Relaxed structures from a DFT study of the Σ3 (111)[1-10] symmetric tilt grain boundary in bcc Ta

They can include metastable forms and reference structures, such as a clean host or a free molecule. Learned potentials proposed many of the starting structures, and made any amorphous part.

One form of the boundary (Ta138), relaxed in r2SCAN:
138
Lattice="7.0106 -4.0476 0 9.3474 8.0951 0 0 0 26.6924" pbc="T T T"
Ta 9.337 4.063 0.329
Ta 2.341 0.001 0.393
Ta 7.009 0.012 0.447
Ta 11.688 0.006 0.366
Ta 14.008 4.044 0.352
Ta 4.688 -1.331 1.342
Ta 7.015 2.686 1.316
Ta 11.683 2.706 1.275
Ta 9.345 6.753 1.274
Ta 9.309 -1.322 1.387
Ta 7.025 5.415 2.235
Ta 11.68 5.384 2.271
Ta 4.656 1.373 2.358
Ta 7.008 -2.722 2.719
Ta 9.361 1.369 2.654
Ta 2.363 -0.079 3.103
Ta 13.984 4.01 3.104
Ta 4.754 4.079 3.085
Ta 9.346 4.096 3.092
Ta 6.929 0.067 3.287
Ta 11.797 2.774 4.139
Ta 9.347 6.592 4.143
Ta 9.458 -1.404 4.169
Ta 4.551 -1.348 4.16
Ta 6.95 2.837 4.166
Ta 6.944 -1.514 5.635
Ta 1.69 0.206 5.635
Ta 11.225 0.428 5.635
Ta 8.338 0.87 5.635
Ta 5.105 1.127 5.635
Ta 9.461 3.448 5.635
Ta 14.673 4.284 5.635
Ta 11.688 5.37 5.635
Ta 7.024 5.45 5.635
Ta 9.458 -1.404 7.102
Ta 4.551 -1.348 7.111
Ta 6.95 2.837 7.105
Ta 11.797 2.774 7.132
Ta 9.347 6.592 7.128
Ta 6.929 0.067 7.984
Ta 2.363 -0.079 8.168
Ta 13.984 4.01 8.167
Ta 4.754 4.079 8.186
Ta 9.346 4.096 8.179
Ta 7.008 -2.722 8.552
Ta 9.361 1.369 8.617
Ta 4.656 1.373 8.913
Ta 7.025 5.415 9.036
Ta 11.68 5.384 9
Ta 4.688 -1.331 9.929
Ta 9.309 -1.322 9.884
Ta 7.015 2.686 9.955
Ta 11.683 2.706 9.996
Ta 9.345 6.753 9.997
Ta 7.009 0.012 10.823
Ta 2.341 0.001 10.878
Ta 11.688 0.006 10.904
Ta 14.008 4.044 10.919
Ta 9.337 4.063 10.942
Ta 7.006 -2.701 11.717
Ta 9.319 1.354 11.737
Ta 4.702 1.352 11.782
Ta 11.669 5.407 11.846
Ta 7.019 5.394 11.898
Ta 9.339 -1.346 12.719
Ta 4.689 -1.36 12.771
Ta 11.656 2.695 12.835
Ta 7.039 2.694 12.88
Ta 9.352 6.749 12.9
Ta 2.35 0.004 13.698
Ta 7.021 -0.015 13.675
Ta 4.67 4.042 13.713
Ta 14.018 4.047 13.739
Ta 9.349 4.036 13.794
Ta 7.013 -2.706 14.621
Ta 4.675 1.342 14.621
Ta 9.343 1.361 14.662
Ta 7.049 5.37 14.733
Ta 11.67 5.378 14.689
Ta 9.333 -1.368 15.582
Ta 4.678 -1.337 15.617
Ta 11.702 2.674 15.704
Ta 6.997 2.679 16
Ta 9.35 6.77 16.065
Ta 7.012 -0.049 16.438
Ta 11.604 -0.032 16.431
Ta 13.995 4.127 16.449
Ta 2.374 0.037 16.45
Ta 9.429 3.981 16.633
Ta 7.011 -2.544 17.489
Ta 9.408 1.21 17.512
Ta 4.561 1.274 17.485
Ta 11.807 5.396 17.507
Ta 6.9 5.451 17.515
Ta 9.334 -1.402 18.982
Ta 4.67 -1.322 18.982
Ta 1.685 -0.237 18.982
Ta 6.897 0.6 18.982
Ta 11.253 2.921 18.982
Ta 8.02 3.177 18.982
Ta 5.133 3.619 18.982
Ta 14.668 3.842 18.982
Ta 9.414 5.562 18.982
Ta 6.9 5.451 20.448
Ta 7.011 -2.544 20.474
Ta 9.408 1.21 20.451
Ta 4.561 1.274 20.478
Ta 11.807 5.396 20.457
Ta 9.429 3.981 21.33
Ta 2.374 0.037 21.513
Ta 7.012 -0.049 21.526
Ta 11.604 -0.032 21.532
Ta 13.995 4.127 21.515
Ta 9.35 6.77 21.898
Ta 6.997 2.679 21.963
Ta 4.678 -1.337 22.346
Ta 11.702 2.674 22.259
Ta 9.333 -1.368 22.382
Ta 7.049 5.37 23.23
Ta 7.013 -2.706 23.343
Ta 4.675 1.342 23.342
Ta 9.343 1.361 23.302
Ta 11.67 5.378 23.275
Ta 9.349 4.036 24.17
Ta 14.018 4.047 24.225
Ta 2.35 0.004 24.265
Ta 7.021 -0.015 24.288
Ta 4.67 4.042 24.251
Ta 7.039 2.694 25.083
Ta 11.656 2.695 25.128
Ta 9.352 6.749 25.063
Ta 4.689 -1.36 25.193
Ta 9.339 -1.346 25.244
Ta 7.019 5.394 26.065
Ta 11.669 5.407 26.117
Ta 7.006 -2.701 26.247
Ta 4.702 1.352 26.181
Ta 9.319 1.354 26.227

One form of the boundary (Ta116), relaxed in r2SCAN:
116
Lattice="9.3474 0 0 4.6737 8.0951 0 0 0 28.2078" pbc="T T T"
Ta 4.642 2.68 0.468
Ta 9.379 2.68 0.468
Ta 11.684 6.746 0.458
Ta 7.011 6.783 0.468
Ta 7.011 1.385 1.344
Ta 4.705 5.379 1.344
Ta 9.316 5.379 1.344
Ta 2.337 1.349 1.465
Ta 11.684 4.188 2.26
Ta 9.469 8.025 2.26
Ta 13.899 8.025 2.26
Ta 7.011 4.048 2.378
Ta 4.441 2.564 3.41
Ta 9.58 2.564 3.41
Ta 7.011 7.014 3.41
Ta 11.684 6.746 3.894
Ta 7.011 1.518 4.069
Ta 4.82 5.312 4.069
Ta 9.201 5.312 4.069
Ta 0.078 0.045 5.02
Ta 4.596 0.045 5.02
Ta 2.337 3.958 5.02
Ta 7.011 4.048 5.133
Ta 2.337 1.349 5.955
Ta 7.011 0.353 6.508
Ta 3.811 5.895 6.508
Ta 10.21 5.895 6.508
Ta 4.777 2.758 6.564
Ta 9.244 2.758 6.564
Ta 7.011 6.626 6.564
Ta 0.107 0.062 7.924
Ta 4.566 0.062 7.924
Ta 2.337 3.923 7.924
Ta 7.011 4.048 7.909
Ta 2.337 1.349 8.836
Ta 7.011 1.485 8.953
Ta 4.791 5.329 8.953
Ta 9.23 5.329 8.953
Ta 11.684 6.746 9.16
Ta 4.609 2.661 9.773
Ta 9.413 2.661 9.773
Ta 7.011 6.821 9.773
Ta 11.684 4.098 10.735
Ta 9.391 8.07 10.735
Ta 13.977 8.07 10.735
Ta 7.011 4.048 10.755
Ta 2.337 1.349 11.684
Ta 7.011 1.373 11.727
Ta 4.694 5.385 11.727
Ta 9.327 5.385 11.727
Ta 4.66 2.691 12.64
Ta 9.361 2.691 12.64
Ta 11.684 6.746 12.602
Ta 7.011 6.761 12.64
Ta 7.011 4.048 13.619
Ta 11.684 4.069 13.561
Ta 9.366 8.084 13.561
Ta 14.003 8.084 13.561
Ta 2.337 1.349 14.561
Ta 7.011 1.313 14.572
Ta 4.642 5.415 14.572
Ta 9.379 5.415 14.572
Ta 4.705 2.716 15.448
Ta 9.316 2.716 15.448
Ta 7.011 6.71 15.448
Ta 11.684 6.746 15.569
Ta 0.122 0.07 16.364
Ta 4.552 0.07 16.364
Ta 2.337 3.907 16.364
Ta 7.011 4.048 16.482
Ta 7.011 1.081 17.513
Ta 4.441 5.531 17.513
Ta 9.58 5.531 17.513
Ta 2.337 1.349 17.998
Ta 4.82 2.783 18.173
Ta 9.201 2.783 18.173
Ta 7.011 6.577 18.173
Ta 11.684 4.137 19.123
Ta 9.425 8.05 19.123
Ta 13.944 8.05 19.123
Ta 7.011 4.048 19.237
Ta 11.684 6.746 20.059
Ta 3.811 2.2 20.612
Ta 10.21 2.2 20.612
Ta 7.011 7.742 20.612
Ta 7.011 1.469 20.668
Ta 4.777 5.337 20.668
Ta 9.244 5.337 20.668
Ta 7.011 4.048 22.013
Ta 11.684 4.172 22.028
Ta 9.455 8.033 22.028
Ta 13.914 8.033 22.028
Ta 11.684 6.746 22.94
Ta 4.791 2.766 23.057
Ta 9.23 2.766 23.057
Ta 7.011 6.61 23.057
Ta 2.337 1.349 23.264
Ta 7.011 1.274 23.876
Ta 4.609 5.434 23.876
Ta 9.413 5.434 23.876
Ta 0.044 0.025 24.839
Ta 4.63 0.025 24.839
Ta 2.337 3.997 24.839
Ta 7.011 4.048 24.859
Ta 4.694 2.71 25.83
Ta 9.327 2.71 25.83
Ta 7.011 6.722 25.83
Ta 11.684 6.746 25.788
Ta 2.337 1.349 26.706
Ta 7.011 1.334 26.744
Ta 4.66 5.405 26.744
Ta 9.361 5.405 26.744
Ta 0.019 0.011 27.665
Ta 4.655 0.011 27.665
Ta 2.337 4.026 27.665
Ta 7.011 4.048 27.723

One form of the boundary (Ta30), relaxed in r2SCAN:
{"group": "P6_3/mmc", "cell": {"a": 4.674, "c": 28.844}, "sites": [["Ta", "2b", 0, 0, 0.25], ["Ta", "4e", 0, 0, 0.0498], ["Ta", "4e", 0, 0, 0.1499], ["Ta", "4f", "1/3", "2/3", 0.016], ["Ta", "4f", "1/3", "2/3", 0.1139], ["Ta", "4f", "1/3", "2/3", 0.2067], ["Ta", "4f", "1/3", "2/3", 0.584], ["Ta", "4f", "1/3", "2/3", 0.685]]}

One form of the boundary (Ta60), relaxed in r2SCAN:
60
Lattice="4.6737 0 0 0 8.0951 0 0 0 28.8172" pbc="T T T"
Ta 0 4.045 0.591
Ta 2.337 0.003 0.658
Ta 2.337 2.702 1.592
Ta 0 6.746 1.641
Ta 0 1.34 2.504
Ta 2.337 5.407 2.468
Ta 0 4.052 3.454
Ta 2.337 8.09 3.52
Ta 2.337 2.668 4.43
Ta 0 6.769 4.607
Ta 2.337 5.338 5.152
Ta 0 1.411 5.32
Ta 2.337 0.027 6.376
Ta 0 4.071 6.367
Ta 2.337 2.717 7.398
Ta 2.337 5.459 7.705
Ta 0 1.411 7.953
Ta 0 6.765 8.259
Ta 2.337 0.024 9.291
Ta 0 4.074 9.282
Ta 2.337 5.458 10.337
Ta 0 1.29 10.505
Ta 2.337 2.722 11.051
Ta 0 6.716 11.227
Ta 0 4.043 12.137
Ta 2.337 0.004 12.203
Ta 0 1.36 13.19
Ta 2.337 5.388 13.154
Ta 2.337 2.699 14.017
Ta 0 6.749 14.065
Ta 0 4.05 15
Ta 2.337 8.092 15.067
Ta 0 1.349 16.05
Ta 2.337 5.393 16.001
Ta 2.337 2.688 16.876
Ta 0 6.755 16.912
Ta 2.337 0.005 17.929
Ta 0 4.043 17.863
Ta 2.337 5.427 18.839
Ta 0 1.326 19.015
Ta 2.337 2.757 19.561
Ta 0 6.684 19.729
Ta 0 4.024 20.775
Ta 2.337 8.069 20.784
Ta 2.337 5.378 21.807
Ta 2.337 2.636 22.114
Ta 0 6.684 22.361
Ta 0 1.33 22.668
Ta 0 4.021 23.691
Ta 2.337 8.071 23.7
Ta 2.337 2.637 24.746
Ta 0 6.805 24.914
Ta 2.337 5.373 25.46
Ta 0 1.379 25.636
Ta 0 4.053 26.546
Ta 2.337 8.091 26.612
Ta 2.337 2.707 27.563
Ta 0 6.735 27.599
Ta 2.337 5.396 28.425
Ta 0 1.346 28.474

One form of the boundary (Ta28), relaxed in r2SCAN:
{"group": "P6_3/mmc", "cell": {"a": 4.674, "c": 26.979}, "sites": [["Ta", "2a", 0, 0, 0], ["Ta", "2c", "1/3", "2/3", 0.25], ["Ta", "4e", 0, 0, 0.1046], ["Ta", "4e", 0, 0, 0.2038], ["Ta", "4f", "1/3", "2/3", 0.0352], ["Ta", "4f", "1/3", "2/3", 0.1427], ["Ta", "4f", "1/3", "2/3", 0.572], ["Ta", "4f", "1/3", "2/3", 0.68]]}

One form of the boundary (Ta110), relaxed in r2SCAN:
110
Lattice="7.0106 -4.0476 0 4.6737 8.0951 0 0 0 26.6443" pbc="T T T"
Ta 8.173 -2.021 0.569
Ta 3.501 -1.999 0.653
Ta 5.818 2.014 0.654
Ta 3.525 6.059 0.665
Ta 3.522 0.663 1.549
Ta 8.163 0.701 1.585
Ta 5.858 4.712 1.597
Ta 10.484 4.72 1.585
Ta 5.861 -0.687 2.596
Ta 3.495 3.385 2.566
Ta 5.826 7.422 2.565
Ta 8.174 3.375 3.177
Ta 1.197 2.006 3.31
Ta 3.492 -1.907 3.437
Ta 5.734 1.975 3.437
Ta 3.562 6.037 3.388
Ta 5.933 -3.31 4.406
Ta 8.169 0.563 4.406
Ta 5.756 4.771 4.403
Ta 3.487 0.684 4.477
Ta 8.163 -2.016 5.884
Ta 5.66 -0.57 5.884
Ta 6.735 2.521 5.884
Ta 9.716 2.485 5.884
Ta 3.627 3.399 5.884
Ta 8.193 5.049 5.884
Ta 5.878 7.301 5.884
Ta 3.487 0.684 7.291
Ta 5.933 -3.31 7.362
Ta 8.169 0.563 7.362
Ta 5.756 4.771 7.366
Ta 3.492 -1.907 8.332
Ta 5.734 1.975 8.331
Ta 3.562 6.037 8.381
Ta 1.197 2.006 8.458
Ta 8.174 3.375 8.591
Ta 5.861 -0.687 9.172
Ta 3.495 3.385 9.203
Ta 5.826 7.422 9.203
Ta 3.522 0.663 10.219
Ta 8.163 0.701 10.183
Ta 5.858 4.712 10.172
Ta 10.484 4.72 10.183
Ta 3.501 -1.999 11.115
Ta 5.818 2.014 11.115
Ta 3.525 6.059 11.104
Ta 8.173 -2.021 11.2
Ta 8.179 3.373 11.926
Ta 1.18 -0.676 12.077
Ta 5.821 -0.662 12.058
Ta 3.512 3.362 12.077
Ta 8.172 0.685 13.013
Ta 5.864 4.71 13.033
Ta 10.504 4.723 13.014
Ta 3.506 0.675 13.165
Ta 3.512 6.069 13.891
Ta 8.16 -2.012 13.987
Ta 5.866 2.034 13.976
Ta 8.183 6.047 13.975
Ta 1.2 -0.673 14.907
Ta 5.827 -0.664 14.919
Ta 3.521 3.346 14.907
Ta 8.162 3.384 14.871
Ta 5.859 -3.374 15.888
Ta 8.189 0.663 15.888
Ta 5.823 4.734 15.918
Ta 3.511 0.673 16.499
Ta 10.487 2.042 16.633
Ta 8.122 -1.99 16.71
Ta 5.95 2.072 16.759
Ta 8.192 5.955 16.759
Ta 5.929 -0.724 17.725
Ta 3.515 3.484 17.728
Ta 5.752 7.358 17.728
Ta 8.197 3.363 17.799
Ta 5.806 -3.253 19.206
Ta 3.491 -1.001 19.206
Ta 8.058 0.648 19.206
Ta 4.95 1.526 19.206
Ta 1.969 1.563 19.206
Ta 6.024 4.617 19.206
Ta 3.521 6.063 19.206
Ta 8.197 3.363 20.613
Ta 5.929 -0.724 20.688
Ta 3.515 3.484 20.685
Ta 5.752 7.358 20.684
Ta 8.122 -1.99 21.703
Ta 5.95 2.072 21.653
Ta 8.192 5.955 21.654
Ta 10.487 2.042 21.78
Ta 3.511 0.673 21.914
Ta 5.859 -3.374 22.525
Ta 8.189 0.663 22.525
Ta 5.823 4.734 22.494
Ta 1.2 -0.673 23.505
Ta 5.827 -0.664 23.494
Ta 3.521 3.346 23.506
Ta 8.162 3.384 23.542
Ta 8.16 -2.012 24.426
Ta 5.866 2.034 24.437
Ta 8.183 6.047 24.437
Ta 3.512 6.069 24.522
Ta 3.506 0.675 25.248
Ta 8.172 0.685 25.399
Ta 5.864 4.71 25.38
Ta 10.504 4.723 25.399
Ta 1.18 -0.676 26.336
Ta 3.512 3.362 26.335
Ta 5.821 -0.662 26.355
Ta 8.179 3.373 26.487

One form of the boundary (Ta138), relaxed in r2SCAN:
138
Lattice="7.0106 -4.0476 0 9.3474 8.0951 0 0 0 26.7342" pbc="T T T"
Ta 8.192 4.739 0.476
Ta 1.171 0.671 0.604
Ta 5.867 0.662 0.624
Ta 10.502 0.67 0.607
Ta 12.841 4.722 0.56
Ta 10.491 3.386 1.537
Ta 3.517 -0.674 1.601
Ta 5.856 3.378 1.554
Ta 15.187 3.377 1.557
Ta 8.166 -0.692 1.685
Ta 12.845 2.031 2.431
Ta 10.5 6.078 2.442
Ta 5.833 -2.039 2.548
Ta 3.518 2.012 2.526
Ta 8.177 2.042 2.508
Ta 10.493 0.674 3.442
Ta 8.174 4.709 3.389
Ta 12.869 4.737 3.414
Ta 1.147 0.695 3.473
Ta 5.853 0.657 3.479
Ta 5.863 3.391 4.418
Ta 10.497 3.359 4.395
Ta 3.491 -0.683 4.48
Ta 15.195 3.372 4.505
Ta 8.201 -0.671 4.992
Ta 3.615 2.02 5.234
Ta 12.847 2.043 5.189
Ta 10.495 6.027 5.198
Ta 8.188 2.115 5.285
Ta 5.74 -2.07 5.398
Ta 1.247 0.586 6.279
Ta 5.791 0.717 6.279
Ta 10.667 0.737 6.273
Ta 8.162 4.722 6.317
Ta 12.709 4.689 6.303
Ta 7.008 -1.378 7.764
Ta 3.919 -0.981 7.764
Ta 8.286 1.105 7.764
Ta 13.027 2.091 7.764
Ta 2.908 2.486 7.764
Ta 5.916 3.271 7.764
Ta 10.292 3.289 7.764
Ta 15.101 4.089 7.764
Ta 10.374 6.166 7.764
Ta 1.247 0.586 9.249
Ta 5.791 0.717 9.25
Ta 8.162 4.722 9.211
Ta 12.709 4.689 9.225
Ta 10.667 0.737 9.255
Ta 5.74 -2.07 10.13
Ta 8.188 2.115 10.243
Ta 3.615 2.02 10.294
Ta 12.847 2.043 10.339
Ta 10.495 6.027 10.33
Ta 8.201 -0.671 10.537
Ta 3.491 -0.683 11.048
Ta 15.195 3.372 11.024
Ta 5.863 3.391 11.11
Ta 10.497 3.359 11.133
Ta 5.853 0.657 12.049
Ta 1.147 0.695 12.055
Ta 10.493 0.674 12.087
Ta 8.174 4.709 12.139
Ta 12.869 4.737 12.115
Ta 5.833 -2.039 12.98
Ta 3.518 2.012 13.002
Ta 8.177 2.042 13.02
Ta 12.845 2.031 13.097
Ta 10.5 6.078 13.086
Ta 8.166 -0.692 13.843
Ta 3.517 -0.674 13.927
Ta 5.856 3.378 13.974
Ta 10.491 3.386 13.991
Ta 15.187 3.377 13.971
Ta 1.171 0.671 14.924
Ta 5.867 0.662 14.904
Ta 10.502 0.67 14.921
Ta 12.841 4.722 14.968
Ta 8.192 4.739 15.052
Ta 5.858 -2.03 15.809
Ta 3.513 2.016 15.798
Ta 8.181 2.005 15.875
Ta 12.84 2.036 15.893
Ta 10.525 6.087 15.915
Ta 3.489 -0.689 16.781
Ta 8.184 -0.662 16.756
Ta 5.865 3.373 16.809
Ta 10.505 3.39 16.846
Ta 15.211 3.353 16.841
Ta 5.861 0.689 17.762
Ta 10.495 0.656 17.785
Ta 12.867 4.73 17.847
Ta 1.163 0.676 17.872
Ta 8.157 4.719 18.359
Ta 5.863 -1.98 18.565
Ta 3.511 2.005 18.556
Ta 12.743 2.028 18.601
Ta 8.17 1.932 18.653
Ta 10.618 6.118 18.765
Ta 5.691 3.311 19.64
Ta 10.567 3.331 19.646
Ta 15.111 3.462 19.646
Ta 8.196 -0.674 19.684
Ta 3.649 -0.641 19.671
Ta 5.984 -2.119 21.131
Ta 1.257 -0.042 21.131
Ta 6.066 0.759 21.131
Ta 10.442 0.777 21.131
Ta 13.45 1.561 21.131
Ta 3.331 1.956 21.131
Ta 8.072 2.943 21.131
Ta 12.439 5.028 21.131
Ta 9.35 5.426 21.131
Ta 8.196 -0.674 22.578
Ta 3.649 -0.641 22.592
Ta 5.691 3.311 22.622
Ta 10.567 3.331 22.617
Ta 15.111 3.462 22.616
Ta 10.618 6.118 23.497
Ta 8.17 1.932 23.61
Ta 5.863 -1.98 23.697
Ta 3.511 2.005 23.706
Ta 12.743 2.028 23.661
Ta 8.157 4.719 23.904
Ta 1.163 0.676 24.391
Ta 12.867 4.73 24.415
Ta 5.861 0.689 24.501
Ta 10.495 0.656 24.477
Ta 10.505 3.39 25.416
Ta 15.211 3.353 25.422
Ta 3.489 -0.689 25.482
Ta 8.184 -0.662 25.506
Ta 5.865 3.373 25.454
Ta 10.525 6.087 26.348
Ta 8.181 2.005 26.388
Ta 12.84 2.036 26.369
Ta 5.858 -2.03 26.453
Ta 3.513 2.016 26.464

The boundary's supercell (Ta118), relaxed in r2SCAN:
118
Lattice="9.3474 0 0 4.6737 8.0951 0 0 0 28.5503" pbc="T T T"
Ta 9.348 2.736 0.444
Ta 7.044 6.727 0.445
Ta 11.653 6.728 0.444
Ta 4.673 2.699 1.078
Ta 9.349 5.397 1.165
Ta 2.229 1.288 1.298
Ta 7.119 1.288 1.298
Ta 4.674 5.521 1.298
Ta 0 0 2.337
Ta 7.098 4.099 2.284
Ta 11.596 4.099 2.284
Ta 9.347 7.994 2.283
Ta 3.197 1.846 3.758
Ta 6.149 1.846 3.758
Ta 9.344 2.506 3.758
Ta 4.673 4.402 3.759
Ta 9.345 5.397 3.759
Ta 6.845 6.841 3.76
Ta 11.848 6.843 3.76
Ta 7.098 4.098 5.234
Ta 11.595 4.098 5.234
Ta 9.346 7.994 5.234
Ta 4.673 8.094 5.182
Ta 2.228 1.287 6.219
Ta 7.118 1.288 6.219
Ta 4.673 5.52 6.219
Ta 4.673 2.697 6.439
Ta 9.348 5.397 6.355
Ta 9.347 2.736 7.073
Ta 7.043 6.727 7.073
Ta 11.652 6.728 7.073
Ta -0.001 0 8.03
Ta 4.674 0.039 8.058
Ta 2.37 4.028 8.057
Ta 6.979 4.029 8.057
Ta 2.315 1.337 9
Ta 7.032 1.337 9.001
Ta 4.674 5.42 9
Ta 9.348 5.398 9.099
Ta 4.673 2.697 9.828
Ta 9.347 2.7 9.945
Ta 7.011 6.745 9.945
Ta 11.684 6.746 9.945
Ta -0.001 0 10.897
Ta 4.674 0 10.897
Ta 2.337 4.047 10.896
Ta 7.01 4.047 10.896
Ta 2.336 1.349 11.848
Ta 7.009 1.35 11.849
Ta 4.673 5.395 11.848
Ta 9.348 5.397 11.964
Ta 4.672 2.697 12.695
Ta 9.347 2.674 12.792
Ta 6.989 6.757 12.792
Ta 11.705 6.758 12.792
Ta 7.042 4.066 13.736
Ta 11.65 4.067 13.736
Ta 9.347 8.056 13.736
Ta 0 0 13.763
Ta 2.368 1.367 14.719
Ta 6.977 1.368 14.72
Ta 4.673 5.359 14.719
Ta 4.672 2.698 15.44
Ta 9.348 5.396 15.353
Ta 9.347 2.574 15.573
Ta 6.902 6.807 15.573
Ta 11.793 6.807 15.573
Ta 0 0 16.612
Ta 4.674 0.101 16.558
Ta 2.425 3.997 16.559
Ta 6.923 3.997 16.559
Ta 2.174 1.252 18.035
Ta 7.176 1.254 18.035
Ta 4.676 2.698 18.035
Ta 9.348 3.693 18.034
Ta 4.678 5.589 18.033
Ta 7.872 6.249 18.033
Ta 10.825 6.249 18.033
Ta 0.001 0.001 19.457
Ta 4.675 0.101 19.509
Ta 2.426 3.997 19.509
Ta 6.923 3.997 19.509
Ta 9.348 2.575 20.495
Ta 6.903 6.807 20.494
Ta 11.793 6.808 20.494
Ta 4.673 2.698 20.63
Ta 9.348 5.398 20.714
Ta 2.369 1.367 21.348
Ta 6.978 1.368 21.348
Ta 4.674 5.36 21.348
Ta 0.001 0 22.305
Ta 7.042 4.066 22.332
Ta 11.651 4.067 22.332
Ta 9.348 8.056 22.333
Ta 9.347 2.675 23.276
Ta 6.989 6.758 23.276
Ta 11.706 6.758 23.275
Ta 4.673 2.697 23.374
Ta 9.348 5.398 24.104
Ta 2.337 1.349 24.22
Ta 7.01 1.35 24.22
Ta 4.674 5.395 24.22
Ta 0.001 0 25.172
Ta 4.674 0 25.172
Ta 2.337 4.048 25.172
Ta 7.011 4.048 25.171
Ta 9.348 2.7 26.123
Ta 7.012 6.746 26.124
Ta 11.685 6.746 26.123
Ta 4.674 2.698 26.239
Ta 9.349 5.398 26.97
Ta 2.316 1.337 27.067
Ta 7.032 1.338 27.067
Ta 4.674 5.421 27.068
Ta 0 0 28.038
Ta 4.674 0.039 28.011
Ta 2.371 4.029 28.011
Ta 6.979 4.029 28.011

The boundary's supercell (Ta116), relaxed in r2SCAN:
116
Lattice="9.3474 0 0 4.6737 8.0951 0 0 0 28.5503" pbc="T T T"
Ta 9.348 3.001 0.618
Ta 7.273 6.595 0.619
Ta 11.42 6.594 0.619
Ta 4.673 2.699 1.156
Ta 2.192 1.266 1.286
Ta 7.156 1.265 1.286
Ta 4.673 5.565 1.286
Ta 7.088 4.092 2.262
Ta 11.607 4.093 2.262
Ta 9.348 8.008 2.262
Ta 0.001 0.001 2.369
Ta 9.348 5.398 3.226
Ta 3.194 1.845 3.764
Ta 6.154 1.845 3.763
Ta 9.348 2.572 3.822
Ta 4.674 4.409 3.763
Ta 6.902 6.81 3.822
Ta 11.795 6.81 3.822
Ta 0.001 0.001 5.181
Ta 7.117 4.109 5.199
Ta 11.579 4.11 5.199
Ta 9.348 7.974 5.199
Ta 9.348 5.397 6.135
Ta 2.22 1.282 6.244
Ta 7.129 1.282 6.244
Ta 4.674 5.533 6.244
Ta 4.674 2.699 6.406
Ta 9.348 2.778 7.087
Ta 7.08 6.707 7.088
Ta 11.616 6.707 7.087
Ta 4.674 0.054 8.042
Ta 2.383 4.021 8.042
Ta 6.965 4.021 8.042
Ta 0.001 0 8.063
Ta 9.348 5.397 9.003
Ta 2.314 1.336 9.053
Ta 7.035 1.336 9.052
Ta 4.674 5.424 9.052
Ta 4.674 2.699 9.938
Ta 9.348 2.712 9.971
Ta 7.023 6.739 9.972
Ta 11.673 6.74 9.972
Ta 4.674 0.024 10.896
Ta 2.358 4.036 10.895
Ta 6.991 4.036 10.895
Ta 0.001 0 10.963
Ta 2.368 1.368 11.924
Ta 6.98 1.367 11.923
Ta 4.675 5.361 11.923
Ta 9.348 5.397 11.897
Ta 9.347 2.658 12.809
Ta 6.976 6.767 12.809
Ta 11.72 6.766 12.808
Ta 4.674 2.699 12.908
Ta 7.141 4.123 13.735
Ta 11.553 4.123 13.735
Ta 9.348 7.947 13.736
Ta 0 0 13.868
Ta 2.601 1.501 14.895
Ta 6.748 1.5 14.894
Ta 4.674 5.095 14.893
Ta 9.348 5.396 15.432
Ta 9.348 2.53 15.562
Ta 6.865 6.83 15.562
Ta 11.83 6.829 15.561
Ta 4.674 0.088 16.537
Ta 2.414 4.003 16.537
Ta 6.933 4.003 16.537
Ta 4.673 8.094 16.644
Ta 4.674 2.697 17.501
Ta 9.347 3.687 18.038
Ta 7.867 6.25 18.038
Ta 10.827 6.251 18.039
Ta 2.226 1.285 18.097
Ta 7.12 1.285 18.098
Ta 4.673 5.523 18.097
Ta 4.673 0.121 19.474
Ta 2.442 3.986 19.474
Ta 6.904 3.986 19.474
Ta 4.672 8.094 19.456
Ta 4.673 2.698 20.41
Ta 9.347 2.562 20.519
Ta 6.893 6.813 20.519
Ta 11.801 6.813 20.519
Ta 9.347 5.396 20.681
Ta 2.405 1.388 21.362
Ta 6.941 1.388 21.363
Ta 4.673 5.317 21.362
Ta -0.001 0 22.338
Ta 7.056 4.074 22.317
Ta 11.638 4.074 22.317
Ta 9.347 8.041 22.317
Ta 4.673 2.698 23.278
Ta 9.347 2.671 23.327
Ta 6.986 6.759 23.327
Ta 11.707 6.759 23.328
Ta 2.348 1.355 24.247
Ta 6.998 1.356 24.247
Ta 4.673 5.383 24.247
Ta 9.347 5.396 24.213
Ta 9.346 0 25.238
Ta 7.03 4.059 25.17
Ta 11.664 4.059 25.17
Ta 9.347 8.071 25.171
Ta 4.673 2.698 26.172
Ta 9.347 2.734 26.198
Ta 7.041 6.728 26.198
Ta 11.653 6.727 26.199
Ta 2.302 1.329 27.084
Ta 7.045 1.329 27.084
Ta 4.674 5.437 27.084
Ta 9.347 5.396 27.183
Ta 4.673 0.148 28.011
Ta 2.468 3.972 28.011
Ta 6.88 3.972 28.01
Ta 0 0 28.143
